Relaxed structures: R-3m Ge4As2Te7(0001) on P63/mmc WSe2(0001)

7 cells of Ge4As2Te7(0001) on 12 of WSe2(0001), with [41-50] along [1-100]; the film is strained by +4.3% and +4.3% in the plane and −3.7% along its normal. The learned potential PET-MAD placed the film on the substrate, for up to three pairs of terminations. DFT then relaxed up to 6 Å on each side of the interface, with the rest of the substrate held and the rest of the film rigid, and the same atoms of each slab alone.

The interface (14 As, 28 Ge, 96 Se, 49 Te and 48 W atoms), relaxed in r2SCAN+rVV10:
235
Lattice="0 11.4292 0 -9.8979 -5.7146 0 0 0 60.48" pbc="T T F"
Se -9.892 -1.912 6.89
Se -6.592 -1.912 6.89
Se -8.242 0.946 6.89
Se -4.942 0.946 6.89
Se -1.643 0.946 6.89
Se -9.892 3.803 6.89
Se -6.592 3.803 6.89
Se -3.293 3.803 6.89
Se -8.242 6.66 6.89
Se -4.942 6.66 6.89
Se -1.643 6.66 6.89
Se -3.293 9.518 6.89
W -9.894 -3.816 8.554
W -8.245 -0.959 8.554
W -4.945 -0.959 8.554
W -9.894 1.898 8.554
W -6.595 1.898 8.554
W -3.296 1.898 8.554
W -8.245 4.755 8.554
W -4.945 4.755 8.554
W -1.646 4.755 8.554
W -6.595 7.613 8.554
W -3.296 7.613 8.554
W -1.646 10.47 8.554
Se -9.894 -1.912 10.214
Se -6.595 -1.912 10.214
Se -8.245 0.945 10.214
Se -4.945 0.945 10.214
Se -1.646 0.945 10.214
Se -9.894 3.802 10.214
Se -6.595 3.802 10.214
Se -3.296 3.802 10.214
Se -8.245 6.66 10.214
Se -4.945 6.66 10.214
Se -1.646 6.66 10.214
Se -3.296 9.517 10.214
Se -6.599 -3.81 13.53
Se -8.248 -0.952 13.53
Se -4.949 -0.952 13.53
Se -1.65 -0.952 13.53
Se -6.599 1.905 13.53
Se -3.299 1.905 13.53
Se 0 1.905 13.53
Se -8.248 4.762 13.53
Se -4.949 4.762 13.53
Se -1.65 4.762 13.53
Se -3.299 7.619 13.53
Se 0 7.619 13.53
W -8.248 -4.762 15.196
W -6.599 -1.905 15.196
W -3.299 -1.905 15.196
W -8.248 0.952 15.196
W -4.949 0.952 15.196
W -1.65 0.952 15.196
W -6.599 3.81 15.196
W -3.299 3.81 15.196
W 0 3.81 15.196
W -4.949 6.667 15.196
W -1.65 6.667 15.196
W 0 9.524 15.196
Se -6.599 -3.81 16.863
Se -8.248 -0.952 16.863
Se -4.949 -0.952 16.863
Se -1.65 -0.952 16.863
Se -6.599 1.905 16.863
Se -3.299 1.905 16.863
Se 0 1.905 16.863
Se -8.248 4.762 16.863
Se -4.949 4.762 16.863
Se -1.65 4.762 16.863
Se -3.299 7.619 16.863
Se 0 7.619 16.863
Se -8.248 -4.762 20.072
Se -6.599 -1.905 20.072
Se -3.299 -1.905 20.072
Se -8.248 0.952 20.072
Se -4.949 0.952 20.072
Se -1.65 0.952 20.072
Se -6.599 3.81 20.072
Se -3.299 3.81 20.072
Se 0 3.81 20.072
Se -4.949 6.667 20.072
Se -1.65 6.667 20.072
Se 0 9.524 20.072
W -6.599 -3.81 21.738
W -8.248 -0.952 21.738
W -4.949 -0.952 21.738
W -1.65 -0.952 21.738
W -6.599 1.905 21.738
W -3.299 1.905 21.738
W 0 1.905 21.738
W -8.248 4.762 21.738
W -4.949 4.762 21.738
W -1.65 4.762 21.738
W -3.299 7.619 21.738
W 0 7.619 21.738
Se -8.248 -4.762 23.404
Se -6.599 -1.905 23.404
Se -3.299 -1.905 23.404
Se -8.248 0.952 23.404
Se -4.949 0.952 23.404
Se -1.65 0.952 23.404
Se -6.599 3.81 23.404
Se -3.299 3.81 23.404
Se 0 3.81 23.404
Se -4.949 6.667 23.404
Se -1.65 6.667 23.404
Se 0 9.524 23.404
Se -6.61 -3.812 26.699
Se -4.966 -0.958 26.696
Se -8.252 -0.948 26.695
Se -6.621 1.907 26.7
Se -3.323 1.903 26.67
Se -0.008 1.898 26.673
Se -8.266 4.753 26.7
Se -4.973 4.768 26.691
Se -1.659 4.77 26.679
Se -3.314 7.616 26.703
Se -0.011 7.616 26.707
Se -1.667 10.459 26.689
W -1.669 0.949 28.33
W -3.312 3.811 28.336
W -0.011 3.804 28.34
W -8.264 -4.768 28.356
W -6.612 -1.908 28.368
W -3.318 -1.908 28.366
W -8.261 0.95 28.374
W -4.965 0.953 28.353
W -6.613 3.81 28.369
W -4.963 6.665 28.369
W -1.663 6.663 28.367
W -0.018 9.52 28.371
Se -6.62 -3.817 30.034
Se -8.27 -0.967 30.028
Se -4.965 -0.944 30.032
Se -1.674 -0.938 30.019
Se -6.604 1.907 30.037
Se -3.306 1.912 29.993
Se -0.03 1.898 29.995
Se -1.658 4.742 30.007
Se -8.268 4.764 30.035
Se -4.948 4.755 30.025
Se -3.312 7.616 30.039
Se -0.016 7.614 30.044
Te -5.141 -2.772 33.541
Te -7.986 0.51 33.546
Te -2.327 5.433 33.547
Te -0.895 9.463 33.545
Te -9.354 -3.547 33.557
Te -3.775 1.275 33.581
Te -6.588 4.574 33.554
As -5.881 -0.516 35.007
As -1.666 0.265 35.033
As -8.715 2.748 35.024
As -4.512 3.553 35.031
As -0.233 4.396 35.031
As -7.311 6.839 35.039
As -3.063 7.633 35.029
Te -1.827 2.97 36.846
Te -7.492 -1.937 36.851
Te -3.249 -1.114 36.851
Te -6.079 2.146 36.853
Te -8.904 5.42 36.852
Te -4.657 6.226 36.851
Te -0.416 7.047 36.857
Ge -9.582 -3.712 38.482
Ge -5.34 -2.895 38.482
Ge -8.168 0.37 38.482
Ge -3.926 1.186 38.482
Ge -6.754 4.452 38.482
Ge -2.512 5.268 38.482
Ge -1.098 9.35 38.482
Te -9.834 -1.102 40.23
Te -5.592 -0.285 40.23
Te -1.35 0.531 40.23
Te -8.42 2.98 40.23
Te -4.178 3.796 40.23
Te -7.006 7.062 40.23
Te -2.764 7.878 40.23
Ge -7.698 -2.067 41.875
Ge -3.456 -1.251 41.875
Ge -6.284 2.015 41.875
Ge -2.042 2.831 41.875
Ge -9.112 5.28 41.875
Ge -4.87 6.097 41.875
Ge -0.628 6.913 41.875
Te -9.355 -3.546 43.609
Te -5.114 -2.73 43.609
Te -7.941 0.536 43.609
Te -3.7 1.352 43.609
Te -6.527 4.617 43.609
Te -2.285 5.434 43.609
Te -0.871 9.516 43.609
Ge -5.818 -0.413 45.292
Ge -1.576 0.403 45.292
Ge -8.646 2.853 45.292
Ge -4.404 3.669 45.292
Ge -0.162 4.485 45.292
Ge -7.232 6.934 45.292
Ge -2.99 7.751 45.292
Te -7.482 -1.917 46.99
Te -3.24 -1.1 46.99
Te -6.068 2.165 46.99
Te -1.826 2.982 46.99
Te -8.896 5.431 46.99
Te -4.654 6.247 46.99
Te -0.412 7.063 46.99
Ge -9.595 -3.687 48.695
Ge -5.353 -2.871 48.695
Ge -8.181 0.395 48.695
Ge -3.939 1.211 48.695
Ge -6.767 4.477 48.695
Ge -2.525 5.293 48.695
Ge -1.111 9.375 48.695
Te -9.845 -1.111 50.334
Te -5.603 -0.294 50.334
Te -1.361 0.522 50.334
Te -8.431 2.971 50.334
Te -4.189 3.788 50.334
Te -7.017 7.053 50.334
Te -2.775 7.869 50.334
As -7.759 -2.021 52.14
As -3.517 -1.205 52.14
As -6.345 2.061 52.14
As -2.103 2.877 52.14
As -9.173 5.326 52.14
As -4.931 6.142 52.14
As -0.689 6.959 52.14
Te -9.411 -3.566 53.603
Te -5.169 -2.75 53.603
Te -7.997 0.516 53.603
Te -3.755 1.332 53.603
Te -6.583 4.598 53.603
Te -2.341 5.414 53.603
Te -0.927 9.496 53.603

The strained slab of R-3m Ge4As2Te7(0001) alone (14 As, 28 Ge and 49 Te atoms), relaxed in r2SCAN+rVV10:
91
Lattice="0 11.4292 0 -9.8979 -5.7146 0 0 0 33.6" pbc="T T F"
Te -9.387 -3.573 6.773
Te -5.145 -2.757 6.773
Te -7.973 0.509 6.773
Te -3.731 1.325 6.773
Te -6.559 4.59 6.773
Te -2.317 5.407 6.773
Te -0.903 9.489 6.773
As -5.883 -0.506 8.24
As -1.641 0.31 8.24
As -8.71 2.759 8.24
As -4.469 3.576 8.24
As -0.227 4.392 8.24
As -7.296 6.841 8.24
As -3.055 7.657 8.24
Te -7.473 -1.92 10.069
Te -3.231 -1.104 10.069
Te -6.059 2.161 10.069
Te -1.817 2.978 10.069
Te -8.887 5.427 10.069
Te -4.645 6.243 10.069
Te -0.403 7.06 10.069
Ge -9.562 -3.695 11.694
Ge -5.32 -2.878 11.694
Ge -8.148 0.387 11.694
Ge -3.906 1.204 11.694
Ge -6.734 4.469 11.694
Ge -2.492 5.285 11.694
Ge -1.078 9.367 11.694
Te -9.815 -1.085 13.442
Te -5.573 -0.269 13.442
Te -1.331 0.548 13.442
Te -8.401 2.997 13.442
Te -4.159 3.813 13.442
Te -6.987 7.079 13.442
Te -2.745 7.895 13.442
Ge -7.679 -2.05 15.087
Ge -3.437 -1.234 15.087
Ge -6.265 2.032 15.087
Ge -2.023 2.848 15.087
Ge -9.093 5.297 15.087
Ge -4.851 6.114 15.087
Ge -0.609 6.93 15.087
Te -9.336 -3.529 16.821
Te -5.094 -2.713 16.821
Te -7.922 0.553 16.821
Te -3.68 1.369 16.821
Te -6.508 4.634 16.821
Te -2.266 5.451 16.821
Te -0.852 9.533 16.821
Ge -5.798 -0.396 18.504
Ge -1.556 0.421 18.504
Ge -8.626 2.87 18.504
Ge -4.384 3.686 18.504
Ge -0.142 4.502 18.504
Ge -7.212 6.951 18.504
Ge -2.97 7.768 18.504
Te -7.463 -1.9 20.202
Te -3.221 -1.083 20.202
Te -6.049 2.182 20.202
Te -1.807 2.998 20.202
Te -8.877 5.448 20.202
Te -4.635 6.264 20.202
Te -0.393 7.08 20.202
Ge -9.576 -3.67 21.907
Ge -5.334 -2.854 21.907
Ge -8.162 0.412 21.907
Ge -3.92 1.228 21.907
Ge -6.748 4.494 21.907
Ge -2.506 5.31 21.907
Ge -1.092 9.392 21.907
Te -9.826 -1.094 23.547
Te -5.584 -0.277 23.547
Te -1.342 0.539 23.547
Te -8.412 2.988 23.547
Te -4.17 3.805 23.547
Te -6.998 7.07 23.547
Te -2.756 7.886 23.547
As -7.74 -2.004 25.352
As -3.498 -1.188 25.352
As -6.326 2.078 25.352
As -2.084 2.894 25.352
As -9.154 5.343 25.352
As -4.912 6.159 25.352
As -0.67 6.976 25.352
Te -9.392 -3.549 26.815
Te -5.15 -2.733 26.815
Te -7.978 0.533 26.815
Te -3.736 1.349 26.815
Te -6.564 4.615 26.815
Te -2.322 5.431 26.815
Te -0.908 9.513 26.815
